TiVAs (P4/nmm)

This crystal was derived from TiVN (P4/nmm; itself a constructed crystal) by replacing N by As.

Method
The geometry is from r2SCAN (our DFT code, 500 eV cutoff) under symmetry constraints. Values from the hybrid HSE06 (our DFT code) follow a separate relaxation.

Computing times, on virtual CPUs of a shared AMD EPYC server
Method | k-points | One run
r2SCAN (our DFT code) | 10×10×4 | 44 s on 1 CPU
SCAN (VASP) | 10×10×4 | not given
HSE06 (our DFT code) | 8×8×3 | 2.9 min on 2 CPUs
PBEsol+DMFT (w2dynamics) | 14×14×6 | not given
One run is the wall time to compute the 6-atom cell from scratch, at fixed geometry with those k-points, plus any analysis of its bands, orbitals and charges, which differs between methods. DMFT's k-points and times are for primitive cells, which can have fewer atoms, and one run covers its bands and all the iterations of its loop.

The plasma energy is the unscreened one, from the bands' slopes on the Fermi surface, which was sampled on a fine grid of its own, and not on the k-mesh. It is not the plasmon's energy, which is shifted by transitions between bands. Among metals that have been measured, Drude fits to optical data mostly come within 10% of such values for simple and noble metals. They are up to about 40% lower for transition metals and their compounds, and lower still for strongly correlated ones. The mean over directions is a root mean square, and can be far from the value in any one direction: here the values in the basal plane and along c differ by a factor of up to 1.8. The resistivity is only the part that phonons cause in a perfect, ordered crystal, by the Boltzmann equation with harmonic phonons and no thermal expansion. In tests, half of 74 compounds measured 1.1 to 2 times r2SCAN's value, or 1.2 to 2.1 times PBEsol's, in part from their defects. A quarter measured more, carbides often several times as much, and a few about a third less than was computed. The mean over directions is the inverse of the mean conductivity, and is near a polycrystal's value. HSE06 tends to make a metal's bands too wide and its moments too large, so a GGA is often nearer to measurement.

Structure
The crystal is tetragonal, P4/nmm (No. 129, origin choice 1), with a = 3.466 Å, c = 7.974 Å. Its sites are As 2c (0, 1/2, 0.130); Ti 2c (1/2, 0, 0.222); V 2c (0, 1/2, 0.445).

Properties
Formation energy (eV/atom): r2SCAN gives −0.510, HSE06 gives −0.552
Volume per atom (Å³): r2SCAN gives 15.96, HSE06 gives 15.62
Resistivity from phonons at 300 K (mean over directions), in μΩ cm: r2SCAN gives 39.7
Drude plasma energy (mean over directions), in eV: r2SCAN gives 2.94

It has no band gap in r2SCAN, and the states at the Fermi level are mainly V d and Ti d. It has none in HSE06 either. Dynamical mean-field theory (PBEsol+DMFT in w2dynamics; U = 4.6 eV and J = 0.57 eV on Ti d; U = 5.8 eV and J = 0.64 eV on V d; a static U of 2 eV on As p) describes the paramagnet at 600 K. Such results depend on U and J, and some true Mott insulators stay metals. The paramagnet is a Fermi liquid. It has a mass enhancement of 1.3 and no large unscreened d moment.

Stability
At 0 K, r2SCAN finds no imaginary vibration in a supercell of 108 atoms.